Relaxed surfaces of Ta2B (I4/mcm)

Miller indices refer to the conventional cell with roughly a = 5.8 Å, c = 4.9 Å. A slab's termination, or an adsorbate's site, needn't be the most stable one. Unless it was free, the lattice is the bulk crystal's, which may come from another functional.

A (001) slab (10 B and 20 Ta atoms), relaxed in r2SCAN with the first 12 atoms held:
30
Lattice="5.7869 0 0 0 5.7869 0 0 0 25.8454" pbc="T T F"
B 0 0 11.098
B 2.893 2.893 11.098
Ta 1.929 0.965 12.315
Ta 4.822 1.929 12.315
Ta 0.965 3.858 12.315
Ta 3.858 4.822 12.315
B 0 0 13.531
B 2.893 2.893 13.531
Ta 3.858 0.965 14.747
Ta 0.965 1.929 14.747
Ta 4.822 3.858 14.747
Ta 1.929 4.822 14.747
Ta 1.941 0.953 7.494
Ta 4.834 1.941 7.494
Ta 0.953 3.846 7.494
Ta 3.846 4.834 7.494
B 0 0 8.624
B 2.893 2.893 8.624
Ta 3.87 0.977 9.892
Ta 0.977 1.917 9.892
Ta 4.81 3.87 9.892
Ta 1.917 4.81 9.892
B 0 0 15.971
B 2.893 2.893 15.971
Ta 1.923 0.971 17.176
Ta 4.816 1.923 17.176
Ta 0.971 3.864 17.176
Ta 3.864 4.816 17.176
B 0 0 17.825
B 2.893 2.893 17.825

A (001) slab (20 B and 40 Ta atoms), relaxed in r2SCAN with the first 16 atoms held:
60
Lattice="5.7869 0 0 0 11.5737 0 0 0 27.0615" pbc="T T F"
B 0 0 12.315
B 2.893 2.893 12.315
B 0 5.787 12.315
B 2.893 8.68 12.315
Ta 3.858 0.965 13.531
Ta 0.965 1.929 13.531
Ta 4.822 3.858 13.531
Ta 1.929 4.822 13.531
Ta 3.858 6.752 13.531
Ta 0.965 7.715 13.531
Ta 4.822 9.645 13.531
Ta 1.929 10.609 13.531
B 0 0 14.747
B 2.893 2.893 14.747
B 0 5.787 14.747
B 2.893 8.68 14.747
B 5.763 0.029 8.024
B 2.869 8.65 8.024
Ta 3.861 1.011 8.687
Ta 0.96 1.96 8.695
Ta 4.819 3.885 8.731
Ta 1.932 4.793 8.73
Ta 3.852 6.721 8.694
Ta 0.967 7.668 8.686
Ta 4.814 9.644 8.651
Ta 1.921 10.608 8.653
B 5.774 0.013 9.854
B 2.911 2.916 9.899
B 0.018 5.761 9.898
B 2.878 8.67 9.858
Ta 1.923 0.973 11.104
Ta 4.823 1.93 11.11
Ta 0.975 3.865 11.124
Ta 3.868 4.815 11.124
Ta 1.926 6.748 11.108
Ta 4.817 7.706 11.098
Ta 0.959 9.647 11.095
Ta 3.855 10.609 11.093
Ta 1.919 6.759 15.938
Ta 4.812 7.709 15.937
Ta 1.932 0.964 15.969
Ta 4.828 1.926 15.967
Ta 0.969 3.868 15.963
Ta 3.861 4.825 15.953
Ta 0.964 9.644 15.951
Ta 3.864 10.6 15.957
B 2.908 2.904 17.203
B 5.769 5.813 17.163
B 2.876 8.657 17.163
B 0.013 11.56 17.207
Ta 3.855 6.781 18.331
Ta 0.968 7.689 18.331
Ta 3.866 0.966 18.408
Ta 0.973 1.93 18.41
Ta 4.82 3.905 18.376
Ta 1.935 4.853 18.368
Ta 4.827 9.613 18.366
Ta 1.926 10.563 18.375
B 2.918 2.924 19.037
B 0.024 11.544 19.038

A (101) slab (8 B and 16 Ta atoms), relaxed in r2SCAN with the first 10 atoms held:
24
Lattice="4.7602 0 0 -1.2428 4.5951 0 0 0 28.553" pbc="T T F"
B 3.107 1.265 11.484
Ta 1.9 3.405 11.794
Ta -0.446 2.77 13.036
B 4.35 0.314 13.346
Ta 1.97 0.921 13.656
Ta 1.97 3.351 14.897
B -0.41 3.958 15.207
Ta -0.375 1.502 15.517
Ta 2.04 0.867 16.759
B 0.832 3.007 17.069
Ta 3.036 2.536 7.553
B 0.741 3.052 8.014
Ta 0.704 0.745 8.074
Ta 3.085 0.133 9.278
B 1.738 2.304 9.529
Ta -0.583 2.827 9.951
Ta 0.734 0.682 11.157
Ta 3.205 3.59 17.396
Ta -0.238 1.446 18.602
B 2.201 1.968 19.024
Ta 0.855 4.139 19.275
B 3.198 1.22 20.539
Ta 3.235 3.527 20.479
Ta 0.903 1.736 21

A (112) slab (10 B and 20 Ta atoms), relaxed in r2SCAN with the first 8 atoms held:
30
Lattice="4.7602 0 0 0 8.1839 0 0 0 24.6578" pbc="T T F"
Ta 4.314 6.138 10.935
Ta 3.143 2.046 11.632
B 4.35 0 12.329
B 4.35 4.092 12.329
Ta 1.97 4.773 12.329
Ta 1.97 7.502 12.329
Ta 0.797 2.046 13.026
Ta 4.386 6.138 13.722
Ta 0.883 2.046 7.599
Ta 4.281 4.732 8.192
Ta 4.281 7.543 8.192
B 1.949 0.064 8.384
B 1.949 4.028 8.384
Ta 3.194 2.046 8.857
Ta 1.906 6.138 9.362
B 3.028 0 10.148
B 3.028 4.092 10.148
Ta 0.696 0.67 10.289
Ta 0.696 3.422 10.289
Ta 3.244 0.67 14.368
Ta 3.244 3.422 14.368
B 0.912 0 14.51
B 0.912 4.092 14.51
Ta 2.033 6.138 15.296
Ta 0.745 2.046 15.801
B 1.99 0.064 16.274
B 1.99 4.028 16.274
Ta 4.419 4.732 16.466
Ta 4.419 7.543 16.466
Ta 3.056 2.046 17.059

A (211) slab (10 B and 20 Ta atoms), relaxed in r2SCAN with the first 10 atoms held:
30
Lattice="4.7602 0 0 -1.0318 7.4892 0 0 0 25.1814" pbc="T T F"
Ta 4.175 3.645 10.687
B 1.864 7.098 10.877
B 0.621 5.347 12.02
Ta 4.103 1.311 12.21
Ta 1.759 3.224 12.591
Ta 3.002 5.719 12.59
Ta 1.689 0.143 12.972
B 4.139 3.596 13.162
B 2.896 1.845 14.304
Ta 0.586 5.298 14.495
B 1.855 4.735 7.717
Ta 0.517 0.963 7.8
Ta -0.583 5.205 7.982
Ta 3.023 2.666 8.071
B 0.777 3.329 8.438
Ta 1.854 7.084 8.4
B 4.054 1.263 9.812
Ta 1.841 4.839 10.009
Ta 1.701 1.75 10.281
Ta -0.531 6.688 10.292
Ta 0.531 2.255 14.89
Ta 3.06 7.193 14.901
Ta 2.919 4.104 15.172
B 1.738 0.191 15.369
B 3.984 5.614 16.743
Ta 2.906 1.859 16.782
Ta 1.737 6.277 17.111
Ta 0.583 3.738 17.199
Ta 0.515 0.491 17.381
B 2.905 4.208 17.465

A (103) slab (28 B and 56 Ta atoms), relaxed in r2SCAN with the first 30 atoms held:
84
Lattice="5.7869 0 0 0 18.0293 0 0 0 25.8298" pbc="T T F"
Ta 4.822 8.631 11.223
Ta 1.929 17.646 11.223
B 0 4.588 11.353
B 2.893 13.602 11.353
Ta 4.822 0.544 11.483
Ta 1.929 9.559 11.483
Ta 0.965 2.403 12.004
Ta 3.858 11.417 12.004
B 2.893 7.374 12.134
B 0 16.389 12.134
Ta 3.858 3.331 12.264
Ta 0.965 12.345 12.264
Ta 1.929 5.189 12.785
Ta 4.822 14.203 12.785
B 2.893 1.145 12.915
B 0 10.16 12.915
Ta 4.822 6.117 13.045
Ta 1.929 15.131 13.045
Ta 0.965 7.975 13.566
Ta 3.858 16.99 13.566
B 0 3.932 13.696
B 2.893 12.946 13.696
Ta 3.858 8.903 13.826
Ta 0.965 17.917 13.826
Ta 4.822 1.746 14.346
Ta 1.929 10.761 14.346
B 2.893 6.718 14.476
B 0 15.732 14.476
Ta 1.929 2.674 14.606
Ta 4.822 11.689 14.606
Ta 3.815 4.637 7.849
Ta 0.981 13.552 7.85
B 0 17.473 7.981
Ta 1.96 6.529 8.183
Ta 4.839 15.451 8.163
Ta 4.787 7.384 8.443
Ta 1.912 16.378 8.429
B 0.042 11.352 8.646
B 2.935 2.385 8.655
Ta 3.878 0.271 8.858
Ta 0.988 9.239 8.883
B 5.756 5.324 8.998
Ta 1.014 1.158 9.071
Ta 3.92 10.159 9.098
B 2.849 14.287 9.074
Ta 4.862 3.051 9.718
Ta 1.983 12.018 9.715
Ta 1.842 3.997 9.809
B 2.91 8.001 9.817
Ta 4.739 12.972 9.804
B 0.007 17.031 9.763
B 2.897 1.84 10.485
Ta 3.845 5.817 10.5
B 5.781 10.824 10.476
Ta 0.928 14.824 10.484
Ta 0.962 6.762 10.729
Ta 3.854 15.779 10.72
Ta 3.854 4.541 15.11
Ta 0.962 13.558 15.101
B 2.897 0.451 15.345
Ta 0.928 5.496 15.346
Ta 3.845 14.503 15.33
B 5.781 9.496 15.354
Ta 4.739 7.348 16.026
B 2.91 12.319 16.013
Ta 1.842 16.323 16.02
B 0.007 3.289 16.067
Ta 1.983 8.302 16.114
Ta 4.862 17.269 16.111
Ta 3.92 10.161 16.732
Ta 1.014 1.133 16.759
B 2.849 6.034 16.756
B 5.756 14.996 16.832
Ta 0.988 11.081 16.947
Ta 3.878 2.02 16.972
B 0.042 8.968 17.184
B 2.935 17.936 17.175
Ta 1.912 3.942 17.4
Ta 4.787 12.936 17.387
Ta 1.96 13.791 17.647
Ta 4.839 4.869 17.667
B 0 2.847 17.849
Ta 0.981 6.768 17.98
Ta 3.815 15.683 17.98

A (312) slab (16 B and 32 Ta atoms), relaxed in r2SCAN with the first 18 atoms held:
48
Lattice="4.7602 0 0 0.211 11.7013 0 0 0 26.5985" pbc="T T F"
Ta 4.103 2.55 11.349
Ta 1.759 4.5 11.35
B 4.139 4.977 11.837
B 1.864 10.827 11.837
Ta 1.689 1.553 12.325
Ta 4.244 11.304 12.324
Ta 0.586 6.906 12.812
Ta 3.002 8.856 12.812
B 2.896 3.482 13.299
B 0.621 9.333 13.299
Ta 0.516 3.959 13.786
Ta 2.932 5.909 13.787
Ta 4.033 1.511 14.275
Ta 1.829 11.262 14.274
B 1.653 1.988 14.762
B 4.139 7.838 14.762
Ta 1.759 8.315 15.249
Ta 4.175 10.265 15.249
B 3.4 9.619 7.587
Ta 2.996 0.101 8.006
Ta 0.892 9.744 7.954
Ta 4.155 7.466 8.438
Ta 1.777 5.606 8.476
B 4.017 1.97 9.106
B 1.738 7.826 9.108
Ta 1.78 2.594 9.349
Ta 4.145 4.531 9.436
Ta 0.594 0.098 9.821
Ta 3.091 9.887 9.925
B 3.005 0.702 10.305
B 0.691 6.567 10.308
Ta 3.038 6.941 10.885
Ta 0.657 8.913 10.891
Ta 2.86 3.902 15.707
Ta 0.479 5.874 15.713
B 0.302 0.412 16.294
B 2.827 6.248 16.29
Ta 0.426 2.928 16.673
Ta 2.712 1.016 16.778
Ta 4.133 8.284 17.162
Ta 1.737 10.221 17.249
B 1.779 4.989 17.49
B 4.261 10.845 17.492
Ta 1.74 7.209 18.123
Ta 4.123 5.349 18.16
Ta 0.311 1.012 18.592
Ta 2.625 3.071 18.644
B 0.118 3.196 19.012

A (321) slab (14 B and 28 Ta atoms), relaxed in r2SCAN with the first 15 atoms held:
42
Lattice="4.7602 0 0 1.4538 11.2264 0 0 0 25.4423" pbc="T T F"
Ta 4.175 2.561 11.007
B 3.107 7.85 11.134
Ta 4.244 5.655 11.261
Ta 5.487 8.099 11.768
B 1.864 5.903 11.896
Ta 5.557 11.192 12.023
Ta 3.143 9.894 12.531
B 0.621 3.956 12.658
Ta 1.759 1.761 12.785
Ta 3.002 4.205 13.292
B 4.139 2.009 13.42
Ta 3.071 7.298 13.547
Ta 5.417 6 14.055
B 2.896 0.062 14.182
Ta 5.487 9.094 14.309
Ta 0.519 0.631 7.677
Ta 4.338 10.435 8.039
Ta 3.029 2.149 8.265
B 1.858 4.224 8.33
Ta 4.187 4.658 8.692
B 0.775 2.733 8.777
Ta 4.334 7.784 9.118
Ta 1.904 6.388 9.476
Ta 1.983 9.488 9.58
B 4.037 0.387 9.709
Ta 1.684 0.796 10.255
B 4.429 9.951 10.324
Ta 1.846 3.876 10.598
Ta 0.506 0.332 14.828
B 3.156 9.433 14.89
Ta 0.545 3.429 15.14
Ta 2.866 2.088 15.467
B 1.783 7.21 15.774
Ta 3.103 5.182 15.969
B 0.755 5.626 16.321
Ta 4.245 7.742 16.335
Ta 4.315 10.794 16.6
Ta 1.945 9.335 16.93
B 3.848 3.208 17.281
Ta 0.493 1.316 17.388
B 2.854 1.754 17.736
Ta 1.581 3.749 17.746

A (332) slab (18 B and 36 Ta atoms), relaxed in r2SCAN with the first 18 atoms held:
54
Lattice="8.1839 0 0 0 8.3659 0 0 0 24.4185" pbc="T T F"
Ta 0.681 0.881 11.02
Ta 3.411 0.881 11.02
Ta 2.046 3.67 11.02
B 0 5.064 11.02
B 4.092 5.064 11.02
Ta 2.046 6.458 11.019
Ta 6.138 1.548 12.21
B 0 2.942 12.209
B 4.092 2.942 12.209
Ta 6.138 4.336 12.209
Ta 4.773 7.125 12.209
Ta 7.502 7.125 12.209
B 0 0.821 13.399
B 4.092 0.821 13.399
Ta 2.046 2.215 13.398
Ta 0.681 5.004 13.399
Ta 3.411 5.004 13.399
Ta 2.046 7.793 13.399
Ta 6.138 1.588 7.44
Ta 6.138 4.348 7.503
Ta 4.823 7.259 7.633
Ta 7.452 7.259 7.633
B 4.237 2.964 7.702
B 8.039 2.964 7.702
B 4.101 1.154 8.537
B 8.174 1.154 8.537
Ta 2.046 2.389 8.526
Ta 0.624 5.081 8.64
Ta 3.468 5.081 8.64
Ta 2.046 7.876 8.645
Ta 6.138 0.244 9.84
Ta 6.138 5.755 9.841
Ta 4.792 3.017 9.909
Ta 7.484 3.017 9.909
B 4.096 7.14 9.877
B 8.179 7.14 9.877
Ta 4.792 2.867 14.509
Ta 7.484 2.867 14.509
B 4.096 7.11 14.541
B 8.179 7.11 14.541
Ta 6.138 0.13 14.578
Ta 6.138 5.64 14.578
Ta 0.624 0.803 15.778
Ta 3.468 0.803 15.778
Ta 2.046 6.375 15.774
Ta 2.046 3.496 15.893
B 4.101 4.731 15.882
B 8.174 4.731 15.882
B 4.237 2.92 16.717
B 8.039 2.92 16.717
Ta 4.823 6.992 16.785
Ta 7.452 6.992 16.785
Ta 6.138 1.536 16.916
Ta 6.138 4.297 16.979
